Relaxed structures from a DFT study of MeSH adsorbed on bare RuO2(110)

They can include metastable forms and reference structures, such as a clean host or a free molecule. Learned potentials proposed many of the starting structures, and made any amorphous part.

A slab (1 C, 4 H, 72 O, 36 Ru and 1 S atoms, net moment 10.2 μB), relaxed in r2SCAN+rVV10 with the first 36 atoms held:
114
Lattice="11.253 0 0 -4.1649 10.4539 0 0 0 30" pbc="T T F"
O 0 0 5
O 8.683 1.742 5
O 6.114 3.484 5
O 3.544 5.227 5
O 0.975 6.969 5
O -1.594 8.711 5
O 2.367 0.725 6.229
Ru 4.341 0.871 6.229
Ru 9.967 0.871 6.229
O 6.316 1.017 6.229
O -0.202 2.467 6.229
Ru 1.772 2.613 6.229
Ru 7.398 2.613 6.229
O 3.747 2.759 6.229
O 8.481 4.21 6.229
Ru -0.797 4.356 6.229
Ru 4.829 4.356 6.229
O 1.177 4.501 6.229
O 5.911 5.952 6.229
Ru 2.26 6.098 6.229
Ru 7.886 6.098 6.229
O -1.392 6.244 6.229
O 3.342 7.694 6.229
Ru -0.31 7.84 6.229
Ru 5.316 7.84 6.229
O 7.29 7.986 6.229
O 0.773 9.436 6.229
Ru -2.879 9.582 6.229
Ru 2.747 9.582 6.229
O 4.721 9.728 6.229
O 0 0 7.457
O 8.683 1.742 7.457
O 6.114 3.484 7.457
O 3.544 5.227 7.457
O 0.975 6.969 7.457
O -1.594 8.711 7.457
O 4.342 0.869 8.103
O 1.77 2.615 8.099
O -0.798 4.356 8.101
O 7.887 6.098 8.1
O 5.316 7.841 8.104
O 2.747 9.581 8.102
Ru 3.056 1.742 9.318
Ru 0.487 3.484 9.325
Ru -2.083 5.227 9.326
Ru 6.601 6.969 9.32
Ru 4.02 8.718 9.334
Ru 1.474 10.445 9.334
Ru -0.001 -0.001 9.416
O 1.974 0.145 9.377
O 6.711 1.596 9.38
Ru 8.684 1.743 9.418
O -0.594 1.888 9.38
O 4.139 3.339 9.376
Ru 6.113 3.484 9.415
O 8.088 3.631 9.381
O 1.57 5.08 9.38
Ru 3.544 5.226 9.415
O 5.519 5.372 9.377
O -1 6.823 9.381
Ru 0.974 6.967 9.418
O 2.947 7.115 9.381
O 7.684 8.565 9.377
Ru -1.595 8.711 9.415
O 0.381 8.855 9.382
O 5.112 10.309 9.379
O 4.343 0.872 10.546
O 1.771 2.613 10.566
O -0.798 4.356 10.567
O 7.886 6.098 10.568
O 5.314 7.842 10.553
O 2.751 9.585 10.583
O 0.002 -0.001 11.344
O 8.687 1.744 11.343
O 6.112 3.49 11.343
O 3.546 5.222 11.345
O 0.975 6.962 11.346
O -1.601 8.71 11.343
Ru 4.336 0.875 12.395
Ru 1.766 2.616 12.417
Ru -0.799 4.355 12.418
Ru 7.889 6.095 12.418
Ru 5.323 7.835 12.403
Ru 2.747 9.586 12.512
O 2.376 0.747 12.61
O 6.289 1.012 12.576
O -0.196 2.487 12.625
O 3.73 2.741 12.615
O 8.495 4.224 12.624
O 1.162 4.486 12.621
O 5.927 5.968 12.619
O -1.401 6.226 12.623
O 3.372 7.696 12.598
Ru -0.313 7.849 12.647
O 7.281 7.966 12.619
O 0.767 9.461 12.564
O 4.725 9.7 12.594
Ru 9.965 0.861 12.661
Ru 7.392 2.608 12.653
Ru 4.83 4.352 12.669
Ru 2.27 6.095 12.655
Ru -2.882 9.586 12.667
O 0.004 0.001 13.784
O 8.659 1.713 13.775
O 6.108 3.473 13.786
O 3.547 5.22 13.783
O 0.989 6.992 13.783
O -1.588 8.725 13.781
H 1.941 8.344 14.92
S 2.686 9.486 14.944
H 0.442 10.371 14.938
H 5.87 1.178 15.215
C 5.537 0.168 15.456
H 5.386 0.071 16.529

A slab (1 C, 4 H, 72 O, 36 Ru and 1 S atoms, net moment 10.2 μB), relaxed in r2SCAN+rVV10 with the first 36 atoms held:
114
Lattice="11.253 0 0 -4.1649 10.4539 0 0 0 30" pbc="T T F"
O 0 0 5
O 8.683 1.742 5
O 6.114 3.484 5
O 3.544 5.227 5
O 0.975 6.969 5
O -1.594 8.711 5
O 2.367 0.725 6.229
Ru 4.341 0.871 6.229
Ru 9.967 0.871 6.229
O 6.316 1.017 6.229
O -0.202 2.467 6.229
Ru 1.772 2.613 6.229
Ru 7.398 2.613 6.229
O 3.747 2.759 6.229
O 8.481 4.21 6.229
Ru -0.797 4.356 6.229
Ru 4.829 4.356 6.229
O 1.177 4.501 6.229
O 5.911 5.952 6.229
Ru 2.26 6.098 6.229
Ru 7.886 6.098 6.229
O -1.392 6.244 6.229
O 3.342 7.694 6.229
Ru -0.31 7.84 6.229
Ru 5.316 7.84 6.229
O 7.29 7.986 6.229
O 0.773 9.436 6.229
Ru -2.879 9.582 6.229
Ru 2.747 9.582 6.229
O 4.721 9.728 6.229
O 0 0 7.457
O 8.683 1.742 7.457
O 6.114 3.484 7.457
O 3.544 5.227 7.457
O 0.975 6.969 7.457
O -1.594 8.711 7.457
O 4.342 0.87 8.101
O 1.774 2.611 8.099
O -0.8 4.355 8.103
O 7.885 6.097 8.102
O 5.317 7.84 8.103
O 2.746 9.583 8.1
Ru 3.057 1.741 9.325
Ru 0.488 3.483 9.318
Ru 9.158 5.234 9.334
Ru 6.611 6.96 9.334
Ru 4.031 8.711 9.32
Ru 1.462 10.453 9.326
O 1.974 0.146 9.38
O 6.709 1.595 9.381
Ru 8.683 1.741 9.415
O -0.595 1.887 9.377
O 4.138 3.338 9.38
Ru 6.112 3.483 9.418
O 8.086 3.63 9.382
O 1.57 5.08 9.376
Ru 3.544 5.226 9.415
O 5.519 5.37 9.381
O -1.001 6.824 9.38
Ru 0.974 6.968 9.416
O 2.949 7.114 9.377
O 7.685 8.564 9.378
Ru -1.595 8.712 9.418
O 0.38 8.857 9.381
O 5.114 10.307 9.377
Ru -4.165 10.452 9.416
O -0.797 4.356 10.546
O 4.342 0.87 10.567
O 1.772 2.612 10.566
O 7.886 6.103 10.583
O 5.319 7.838 10.553
O 2.746 9.582 10.568
O 11.251 0 11.344
O 8.684 1.734 11.343
O 6.107 3.48 11.346
O 3.538 5.226 11.345
O 0.98 6.968 11.343
O -1.596 8.713 11.344
Ru 4.342 0.869 12.418
Ru 1.776 2.607 12.417
Ru -0.792 4.351 12.395
Ru 5.309 7.843 12.402
Ru 2.742 9.583 12.418
Ru 7.888 6.099 12.512
O 2.383 0.737 12.625
O 6.303 1.001 12.623
O -0.186 2.482 12.61
Ru 7.407 2.613 12.646
O 3.737 2.738 12.621
O 8.505 4.212 12.561
O 1.165 4.478 12.616
O 5.901 5.98 12.598
O -1.388 6.216 12.577
O 3.35 7.713 12.619
O 7.262 7.978 12.595
O 0.78 9.454 12.624
O 4.706 9.711 12.62
Ru 9.972 0.869 12.668
Ru 4.822 4.363 12.655
Ru 2.256 6.096 12.669
Ru -0.313 7.831 12.653
Ru -2.889 9.575 12.661
O 0 0.003 13.784
O 8.694 1.753 13.781
O 6.128 3.504 13.781
O 3.536 5.225 13.783
O 0.966 6.958 13.786
O -1.613 8.676 13.775
H 9.469 4.242 14.923
H 7.03 4.89 14.923
S 7.82 6.002 14.943
H -1.079 5.878 15.221
C -1.894 5.193 15.451
H -1.932 5.006 16.522

A slab (1 C, 4 H, 72 O, 36 Ru and 1 S atoms, net moment 10.2 μB), relaxed in r2SCAN+rVV10 with the first 36 atoms held:
114
Lattice="11.253 0 0 -4.1649 10.4539 0 0 0 30" pbc="T T F"
O 0 0 5
O 8.683 1.742 5
O 6.114 3.484 5
O 3.544 5.227 5
O 0.975 6.969 5
O -1.594 8.711 5
O 2.367 0.725 6.229
Ru 4.341 0.871 6.229
Ru 9.967 0.871 6.229
O 6.316 1.017 6.229
O -0.202 2.467 6.229
Ru 1.772 2.613 6.229
Ru 7.398 2.613 6.229
O 3.747 2.759 6.229
O 8.481 4.21 6.229
Ru -0.797 4.356 6.229
Ru 4.829 4.356 6.229
O 1.177 4.501 6.229
O 5.911 5.952 6.229
Ru 2.26 6.098 6.229
Ru 7.886 6.098 6.229
O -1.392 6.244 6.229
O 3.342 7.694 6.229
Ru -0.31 7.84 6.229
Ru 5.316 7.84 6.229
O 7.29 7.986 6.229
O 0.773 9.436 6.229
Ru -2.879 9.582 6.229
Ru 2.747 9.582 6.229
O 4.721 9.728 6.229
O 0 0 7.457
O 8.683 1.742 7.457
O 6.114 3.484 7.457
O 3.544 5.227 7.457
O 0.975 6.969 7.457
O -1.594 8.711 7.457
O 4.341 0.871 8.101
O 1.773 2.612 8.1
O -0.798 4.356 8.103
O 7.887 6.098 8.102
O 5.318 7.84 8.103
O 2.745 9.584 8.099
Ru 5.627 0 9.325
Ru 3.057 1.742 9.326
Ru 0.488 3.484 9.32
Ru 9.16 5.235 9.334
Ru 6.613 6.961 9.334
Ru 4.031 8.712 9.318
Ru 0 0 9.415
O 1.974 0.146 9.381
O 6.709 1.595 9.38
Ru 8.684 1.743 9.416
O -0.595 1.888 9.377
O 4.139 3.338 9.38
Ru 6.114 3.483 9.418
O 8.087 3.631 9.379
O 1.57 5.081 9.377
Ru 3.544 5.227 9.416
O 5.52 5.371 9.38
O -1 6.824 9.381
Ru 0.975 6.969 9.415
O 2.949 7.115 9.376
O 7.686 8.565 9.381
Ru -1.594 8.712 9.418
O 0.381 8.857 9.38
O 5.114 10.309 9.377
O 5.316 7.839 10.546
O 4.342 0.871 10.567
O 1.773 2.613 10.568
O -0.8 4.357 10.553
O 7.886 6.094 10.583
O 2.746 9.583 10.566
O 0 0.005 11.343
O 8.685 1.74 11.344
O 6.114 3.481 11.344
O 3.538 5.226 11.343
O 0.98 6.968 11.345
O -1.589 8.714 11.346
Ru 4.342 0.872 12.417
Ru 1.776 2.611 12.418
Ru -0.79 4.351 12.402
Ru 5.31 7.843 12.395
Ru 2.742 9.587 12.417
Ru 7.883 6.095 12.512
O 2.381 0.74 12.623
O 6.301 1.004 12.626
O -0.187 2.483 12.619
O 3.739 2.74 12.624
O 8.509 4.216 12.592
O 1.169 4.481 12.619
O 5.906 5.978 12.576
O -1.383 6.214 12.598
O 3.353 7.716 12.615
O 7.266 7.981 12.565
O 0.781 9.456 12.621
Ru -2.888 9.581 12.648
O 4.704 9.712 12.61
Ru 9.965 0.871 12.667
Ru 7.408 2.62 12.661
Ru 4.832 4.363 12.653
Ru 2.263 6.098 12.669
Ru -0.304 7.831 12.654
O 8.684 1.738 13.783
O 6.132 3.518 13.775
O 3.553 5.236 13.786
O 0.982 6.969 13.783
O -1.61 8.689 13.782
O 7.078 10.441 13.781
S 7.952 6.18 14.945
H -2.507 7.288 14.932
H 6.31 7.945 14.935
H 5.599 6.312 15.225
C 6.418 6.992 15.459
H 6.456 7.173 16.531

A slab (1 C, 4 H, 72 O, 36 Ru and 1 S atoms, net moment 9.6 μB), relaxed in r2SCAN+rVV10 with the first 36 atoms held:
114
Lattice="11.253 0 0 -4.1649 10.4539 0 0 0 30" pbc="T T F"
O 0 0 5
O 8.683 1.742 5
O 6.114 3.484 5
O 3.544 5.227 5
O 0.975 6.969 5
O -1.594 8.711 5
O 2.367 0.725 6.229
Ru 4.341 0.871 6.229
Ru 9.967 0.871 6.229
O 6.316 1.017 6.229
O -0.202 2.467 6.229
Ru 1.772 2.613 6.229
Ru 7.398 2.613 6.229
O 3.747 2.759 6.229
O 8.481 4.21 6.229
Ru -0.797 4.356 6.229
Ru 4.829 4.356 6.229
O 1.177 4.501 6.229
O 5.911 5.952 6.229
Ru 2.26 6.098 6.229
Ru 7.886 6.098 6.229
O -1.392 6.244 6.229
O 3.342 7.694 6.229
Ru -0.31 7.84 6.229
Ru 5.316 7.84 6.229
O 7.29 7.986 6.229
O 0.773 9.436 6.229
Ru -2.879 9.582 6.229
Ru 2.747 9.582 6.229
O 4.721 9.728 6.229
O 0 0 7.457
O 8.683 1.742 7.457
O 6.114 3.484 7.457
O 3.544 5.227 7.457
O 0.975 6.969 7.457
O -1.594 8.711 7.457
O 4.342 0.867 8.102
O 1.773 2.615 8.1
O -0.795 4.358 8.101
O 7.889 6.099 8.099
O 5.311 7.839 8.104
O 2.744 9.578 8.104
Ru 3.059 1.741 9.32
Ru 0.49 3.486 9.327
Ru -2.08 5.229 9.326
Ru 6.6 6.97 9.319
Ru 4.012 8.721 9.345
Ru 1.477 10.439 9.34
Ru 11.248 0.003 9.411
O 1.971 0.148 9.378
O 6.711 1.591 9.372
Ru 8.683 1.743 9.412
O -0.596 1.892 9.374
O 4.143 3.336 9.376
Ru 6.118 3.481 9.412
O 8.091 3.632 9.373
O 1.573 5.079 9.386
Ru 3.547 5.224 9.413
O 5.523 5.37 9.378
O -1.003 6.825 9.384
Ru 0.973 6.968 9.428
O 2.947 7.114 9.39
O 7.68 8.568 9.376
Ru -1.598 8.714 9.414
O 0.379 8.855 9.388
O 5.108 10.309 9.374
O 4.346 0.865 10.555
O 1.774 2.614 10.569
O -0.796 4.356 10.568
O 7.887 6.1 10.566
O 5.319 7.841 10.552
O 2.745 9.589 10.599
O 11.238 0.011 11.335
O 8.68 1.746 11.337
O 6.129 3.468 11.338
O 3.57 5.206 11.345
O 0.961 6.958 11.347
O -1.619 8.733 11.349
Ru 4.338 0.865 12.403
Ru 1.772 2.616 12.42
Ru -0.796 4.357 12.419
Ru 7.889 6.097 12.418
Ru 5.309 7.836 12.403
O 3.353 7.676 12.523
O 2.372 0.748 12.62
O 6.284 1.001 12.62
O -0.191 2.493 12.63
O 3.741 2.732 12.621
O 8.501 4.229 12.63
O 1.173 4.495 12.612
O 5.934 5.965 12.607
Ru 2.292 6.077 12.589
O -1.397 6.237 12.606
Ru -0.345 7.865 12.599
O 7.266 7.969 12.617
O 0.753 9.447 12.591
Ru 2.746 9.569 12.599
O 4.718 9.701 12.574
Ru 9.956 0.868 12.658
Ru 7.395 2.601 12.67
Ru 4.856 4.338 12.678
Ru -2.91 9.597 12.678
O 11.227 0.014 13.803
O 8.68 1.731 13.789
O 6.138 3.483 13.806
O 3.595 5.207 13.755
O -1.649 8.735 13.757
O 0.972 6.964 13.886
H 1.387 7.585 14.517
H 4.378 7.624 14.777
S 2.771 9.434 14.895
H 5.175 9.232 15.038
C 4.323 8.597 15.292
H 4.339 8.392 16.361

A slab (1 C, 4 H, 72 O, 36 Ru and 1 S atoms, net moment 4.2 μB), relaxed in rev-vdW-DF2 with the first 36 atoms held:
114
Lattice="11.316 0 0 -4.1882 10.5124 0 0 0 30.168" pbc="T T F"
O 0 0 5.028
O 8.732 1.752 5.028
O 6.148 3.503 5.028
O 3.564 5.256 5.028
O 0.981 7.008 5.028
O -1.603 8.76 5.028
O 2.38 0.729 6.264
Ru 4.365 0.876 6.264
Ru 10.023 0.876 6.264
O 6.351 1.023 6.264
O -0.203 2.481 6.264
Ru 1.782 2.628 6.264
Ru 7.439 2.628 6.264
O 3.768 2.775 6.264
O 8.528 4.234 6.264
Ru -0.802 4.38 6.264
Ru 4.856 4.38 6.264
O 1.184 4.526 6.264
O 5.944 5.985 6.264
Ru 2.273 6.132 6.264
Ru 7.93 6.132 6.264
O -1.4 6.279 6.264
O 3.361 7.737 6.264
Ru -0.312 7.884 6.264
Ru 5.346 7.884 6.264
O 7.331 8.031 6.264
O 0.777 9.489 6.264
Ru -2.895 9.636 6.264
Ru 2.762 9.636 6.264
O 4.747 9.783 6.264
O 0 0 7.499
O 8.732 1.752 7.499
O 6.148 3.503 7.499
O 3.564 5.256 7.499
O 0.981 7.008 7.499
O -1.603 8.76 7.499
O 4.366 0.874 8.159
O 1.778 2.625 8.156
O -0.804 4.378 8.157
O 7.929 6.129 8.157
O 5.346 7.883 8.16
O 2.761 9.633 8.158
O 1.981 0.136 9.432
O 6.752 1.611 9.428
Ru 3.071 1.752 9.367
O -0.605 1.888 9.433
O 4.164 3.365 9.426
Ru 0.488 3.502 9.373
O 8.127 3.641 9.434
O 1.584 5.113 9.427
Ru 9.22 5.254 9.374
O 5.542 5.395 9.432
O -1.003 6.867 9.428
Ru 0.98 7.005 9.448
Ru 6.639 7.006 9.37
O 2.96 7.146 9.43
O 7.733 8.618 9.428
Ru 4.043 8.765 9.377
O 0.377 8.898 9.431
O 5.146 10.373 9.428
Ru 1.481 10.503 9.377
Ru 8.732 1.75 9.462
Ru 6.145 3.502 9.454
Ru 3.563 5.255 9.465
Ru -1.604 8.758 9.464
Ru 7.127 10.509 9.455
O 4.366 0.877 10.581
O 1.78 2.63 10.602
O -0.805 4.376 10.599
O 7.932 6.131 10.605
O 5.343 7.885 10.588
O 2.771 9.647 10.614
O 8.73 1.743 11.394
O 6.138 3.501 11.387
O 3.567 5.242 11.401
O 0.979 6.995 11.377
O -1.619 8.758 11.4
O 7.125 10.502 11.389
Ru 4.359 0.866 12.454
Ru 1.773 2.625 12.482
Ru -0.81 4.369 12.472
Ru 7.931 6.124 12.484
Ru 5.344 7.872 12.462
O 2.392 0.75 12.619
O 6.316 1.006 12.622
O -0.193 2.495 12.632
O 3.746 2.74 12.63
O 8.535 4.247 12.63
O 1.155 4.507 12.629
O 5.96 6.001 12.627
O -1.405 6.248 12.629
O 3.379 7.74 12.605
O 7.31 7.999 12.635
O 0.777 9.499 12.571
Ru 2.758 9.632 12.571
O 4.742 9.74 12.632
Ru 10.024 0.853 12.7
Ru 7.416 2.624 12.697
Ru 4.859 4.365 12.704
Ru 2.243 6.142 12.696
Ru -0.288 7.861 12.688
Ru -2.902 9.632 12.702
O 3.549 5.247 13.749
O 0.011 0.006 13.822
O 8.708 1.724 13.765
O 6.142 3.498 13.843
O -1.589 8.757 13.758
O 1.011 7.055 13.921
H 1.86 8.271 14.85
S 2.645 9.429 14.984
H 0.401 10.365 14.971
H 5.873 1.077 15.362
C 5.518 0.052 15.53
H 1.142 10.401 16.598

A slab (1 C, 4 H, 72 O, 36 Ru and 1 S atoms, net moment 8 μB), relaxed in vdW-DF2 with the first 36 atoms held:
114
Lattice="11.6063 0 0 -4.2956 10.7821 0 0 0 30.942" pbc="T T F"
O 0 0 5.157
O 8.956 1.797 5.157
O 6.306 3.593 5.157
O 3.655 5.391 5.157
O 1.006 7.188 5.157
O -1.644 8.985 5.157
O 2.441 0.748 6.425
Ru 4.477 0.898 6.425
Ru 10.28 0.898 6.425
O 6.514 1.049 6.425
O -0.208 2.545 6.425
Ru 1.828 2.695 6.425
Ru 7.63 2.695 6.425
O 3.865 2.846 6.425
O 8.747 4.342 6.425
Ru -0.822 4.493 6.425
Ru 4.981 4.493 6.425
O 1.214 4.642 6.425
O 6.097 6.139 6.425
Ru 2.331 6.29 6.425
Ru 8.134 6.29 6.425
O -1.436 6.44 6.425
O 3.447 7.936 6.425
Ru -0.32 8.086 6.425
Ru 5.483 8.086 6.425
O 7.519 8.237 6.425
O 0.797 9.732 6.425
Ru -2.969 9.883 6.425
Ru 2.833 9.883 6.425
O 4.869 10.034 6.425
O 0 0 7.691
O 8.956 1.797 7.691
O 6.306 3.593 7.691
O 3.655 5.391 7.691
O 1.006 7.188 7.691
O -1.644 8.985 7.691
O 4.48 0.896 8.369
O 1.826 2.697 8.366
O -0.822 4.493 8.368
O 8.135 6.289 8.367
O 5.481 8.087 8.37
O 2.833 9.882 8.37
Ru 3.152 1.797 9.611
Ru 0.502 3.594 9.619
Ru -2.148 5.391 9.62
Ru 6.809 7.187 9.614
Ru 4.146 8.992 9.627
Ru 1.521 10.773 9.626
Ru 0 -0.001 9.7
O 2.033 0.146 9.67
O 6.925 1.65 9.674
Ru 8.957 1.797 9.702
O -0.617 1.942 9.674
O 4.272 3.448 9.67
Ru 6.306 3.594 9.7
O 8.339 3.74 9.674
O 1.623 5.245 9.675
Ru 3.656 5.391 9.701
O 5.689 5.537 9.67
O -1.028 7.042 9.675
Ru 1.005 7.187 9.703
O 3.037 7.335 9.675
O 7.928 8.838 9.671
Ru -1.645 8.985 9.701
O 0.391 9.129 9.674
O 5.276 10.637 9.674
O 4.479 0.897 10.866
O 1.827 2.696 10.885
O -0.823 4.492 10.885
O 8.134 6.288 10.887
O 5.481 8.087 10.872
O 2.834 9.886 10.904
O 0.003 0 11.68
O 8.958 1.796 11.681
O 6.305 3.598 11.68
O 3.659 5.388 11.681
O 1.007 7.188 11.683
O -1.648 8.986 11.681
Ru 4.475 0.902 12.777
Ru 1.824 2.698 12.806
Ru -0.823 4.492 12.803
Ru 8.137 6.287 12.808
Ru 5.49 8.083 12.786
Ru 2.835 9.886 12.906
O 2.459 0.774 12.968
Ru 10.28 0.89 13.031
O 6.484 1.039 12.957
O -0.197 2.57 12.977
Ru 7.626 2.693 13.028
O 3.846 2.82 12.969
O 8.766 4.362 12.977
Ru 4.983 4.49 13.041
O 1.196 4.622 12.971
O 6.116 6.163 12.975
Ru 2.337 6.288 13.027
O -1.448 6.416 12.975
O 3.481 7.943 12.967
Ru -0.321 8.092 13.028
O 7.504 8.212 12.972
O 0.796 9.766 12.955
Ru -2.97 9.885 13.04
O 4.871 10 12.957
O 0.007 0.004 14.158
O 8.933 1.768 14.156
O 6.304 3.589 14.168
O 3.655 5.38 14.158
O 1.02 7.211 14.166
O -1.643 8.989 14.164
S 2.862 9.778 15.43
H 4.95 0.044 15.541
H 2.08 8.669 15.51
H 6.293 1.2 15.84
C 5.902 0.207 16.047
H 5.783 0.06 17.118

A slab (1 C, 4 H, 72 O, 36 Ru and 1 S atoms, net moment 7.5 μB), relaxed in RPBE with the first 36 atoms held:
114
Lattice="11.4398 0 0 -4.234 10.6274 0 0 0 30.498" pbc="T T F"
O 0 0 5.083
O 8.827 1.771 5.083
O 6.216 3.542 5.083
O 3.603 5.314 5.083
O 0.991 7.085 5.083
O -1.621 8.856 5.083
O 2.406 0.737 6.332
Ru 4.413 0.885 6.332
Ru 10.133 0.885 6.332
O 6.421 1.034 6.332
O -0.205 2.508 6.332
Ru 1.801 2.656 6.332
Ru 7.521 2.656 6.332
O 3.809 2.805 6.332
O 8.622 4.28 6.332
Ru -0.81 4.428 6.332
Ru 4.909 4.428 6.332
O 1.196 4.576 6.332
O 6.009 6.051 6.332
Ru 2.297 6.199 6.332
Ru 8.017 6.199 6.332
O -1.415 6.348 6.332
O 3.398 7.822 6.332
Ru -0.315 7.97 6.332
Ru 5.404 7.97 6.332
O 7.411 8.119 6.332
O 0.786 9.593 6.332
Ru -2.927 9.741 6.332
Ru 2.793 9.741 6.332
O 4.799 9.889 6.332
O 0 0 7.581
O 8.827 1.771 7.581
O 6.216 3.542 7.581
O 3.603 5.314 7.581
O 0.991 7.085 7.581
O -1.621 8.856 7.581
O 4.417 0.882 8.248
O 1.801 2.657 8.244
O -0.811 4.428 8.245
O 8.018 6.199 8.244
O 5.4 7.973 8.249
O 2.792 9.74 8.25
O 2.002 0.14 9.534
O 6.828 1.629 9.539
Ru 3.108 1.771 9.47
O -0.611 1.911 9.538
O 4.214 3.401 9.533
Ru 0.496 3.542 9.477
O 8.217 3.682 9.538
O 1.602 5.173 9.539
Ru -2.117 5.314 9.477
O 5.605 5.454 9.534
O -1.011 6.945 9.539
Ru 6.71 7.085 9.471
O 2.99 7.226 9.541
O 7.817 8.715 9.534
Ru 4.084 8.864 9.491
O 0.383 8.994 9.54
O 5.202 10.489 9.54
Ru 1.5 10.618 9.489
Ru 0 -0.001 9.566
Ru 8.828 1.771 9.568
Ru 6.215 3.542 9.566
Ru 3.604 5.313 9.567
Ru 0.991 7.084 9.569
Ru -1.621 8.856 9.566
O 4.417 0.883 10.707
O 1.801 2.657 10.723
O -0.811 4.428 10.722
O 8.017 6.198 10.725
O 5.402 7.972 10.711
O 2.792 9.745 10.757
O 8.827 1.77 11.524
O 6.214 3.544 11.522
O 3.608 5.309 11.523
O 0.992 7.085 11.526
O -1.624 8.858 11.523
O -4.231 10.626 11.522
Ru 4.411 0.888 12.589
Ru 1.799 2.658 12.614
Ru -0.811 4.427 12.609
Ru 8.02 6.197 12.615
Ru 5.41 7.967 12.595
Ru 2.793 9.744 12.748
O 2.427 0.765 12.785
Ru 10.133 0.877 12.848
O 6.387 1.021 12.793
O -0.191 2.537 12.79
Ru 7.515 2.655 12.85
O 3.79 2.776 12.786
O 8.643 4.304 12.789
O 1.176 4.552 12.783
O 6.03 6.078 12.789
Ru 2.304 6.195 12.843
O -1.43 6.32 12.787
O 3.434 7.829 12.786
Ru -0.319 7.976 12.849
O 7.394 8.091 12.787
O 0.785 9.629 12.787
O 4.799 9.853 12.779
Ru 4.913 4.425 12.861
Ru -2.927 9.742 12.86
O 0.011 0.008 13.959
O 8.812 1.752 13.952
O 6.219 3.549 13.971
O 3.6 5.298 13.957
O 1.001 7.099 13.965
O -1.627 8.852 13.967
S 2.883 9.564 15.221
H 2.08 8.464 15.286
H 4.96 0.011 15.626
H 6.365 1.113 15.874
C 5.97 0.105 16.038
H 1.726 10.505 17.111

A slab (72 O and 36 Ru atoms, net moment 7.2 μB), relaxed in RPBE with the first 36 atoms held:
108
Lattice="11.4398 0 0 -4.234 10.6274 0 0 0 30.498" pbc="T T F"
O 0 0 5.083
O 8.827 1.771 5.083
O 6.216 3.542 5.083
O 3.603 5.314 5.083
O 0.991 7.085 5.083
O -1.621 8.856 5.083
O 2.406 0.737 6.332
Ru 4.413 0.885 6.332
Ru 10.133 0.885 6.332
O 6.421 1.034 6.332
O -0.205 2.508 6.332
Ru 1.801 2.656 6.332
Ru 7.521 2.656 6.332
O 3.809 2.805 6.332
O 8.622 4.28 6.332
Ru -0.81 4.428 6.332
Ru 4.909 4.428 6.332
O 1.196 4.576 6.332
O 6.009 6.051 6.332
Ru 2.297 6.199 6.332
Ru 8.017 6.199 6.332
O -1.415 6.348 6.332
O 3.398 7.822 6.332
Ru -0.315 7.97 6.332
Ru 5.404 7.97 6.332
O 7.411 8.119 6.332
O 0.786 9.593 6.332
Ru -2.927 9.741 6.332
Ru 2.793 9.741 6.332
O 4.799 9.889 6.332
O 0 0 7.581
O 8.827 1.771 7.581
O 6.216 3.542 7.581
O 3.603 5.314 7.581
O 0.991 7.085 7.581
O -1.621 8.856 7.581
O 4.414 0.885 8.246
O 1.802 2.657 8.246
O -0.811 4.428 8.246
O 8.017 6.199 8.246
O 5.404 7.97 8.246
O 2.792 9.742 8.246
Ru 5.72 0 9.478
O 2.002 0.14 9.538
O 6.826 1.631 9.538
Ru 3.108 1.771 9.478
O -0.611 1.911 9.538
O 4.214 3.402 9.538
Ru 0.496 3.542 9.478
O 8.217 3.682 9.538
O 1.601 5.173 9.538
Ru -2.117 5.314 9.478
O 5.605 5.454 9.538
O -1.011 6.945 9.538
Ru 6.711 7.085 9.478
O 2.992 7.225 9.538
O 7.817 8.716 9.538
Ru 4.098 8.856 9.478
O 0.38 8.996 9.538
O 5.204 10.487 9.538
Ru 0 0 9.568
Ru 8.828 1.771 9.568
Ru 6.215 3.542 9.568
Ru 3.603 5.314 9.568
Ru 0.991 7.085 9.568
Ru -1.621 8.856 9.568
O 4.414 0.885 10.725
O 1.802 2.657 10.725
O -0.811 4.428 10.725
O 8.017 6.199 10.725
O 5.405 7.97 10.726
O 2.792 9.742 10.725
O 0 0 11.523
O 8.827 1.771 11.523
O 6.215 3.542 11.523
O 3.603 5.314 11.523
O 0.991 7.085 11.523
O -1.622 8.856 11.523
Ru 4.414 0.885 12.615
Ru 1.801 2.657 12.615
Ru -0.811 4.428 12.615
Ru 8.017 6.199 12.615
Ru 5.404 7.97 12.615
Ru 2.792 9.742 12.615
O 2.425 0.765 12.789
O 6.402 1.006 12.789
O -0.187 2.536 12.789
O 3.79 2.777 12.789
O 8.64 4.308 12.789
O 1.177 4.548 12.789
O 6.028 6.079 12.789
O -1.435 6.32 12.789
O 3.416 7.85 12.789
O 7.393 8.091 12.789
O 0.804 9.621 12.789
O 4.78 9.862 12.789
Ru 10.134 0.886 12.858
Ru 7.521 2.657 12.858
Ru 4.909 4.428 12.858
Ru 2.297 6.199 12.858
Ru -0.316 7.97 12.858
Ru -2.928 9.742 12.858
O 0 0 13.956
O 8.827 1.771 13.956
O 6.215 3.542 13.957
O 3.603 5.313 13.957
O 0.991 7.085 13.957
O -1.622 8.856 13.957
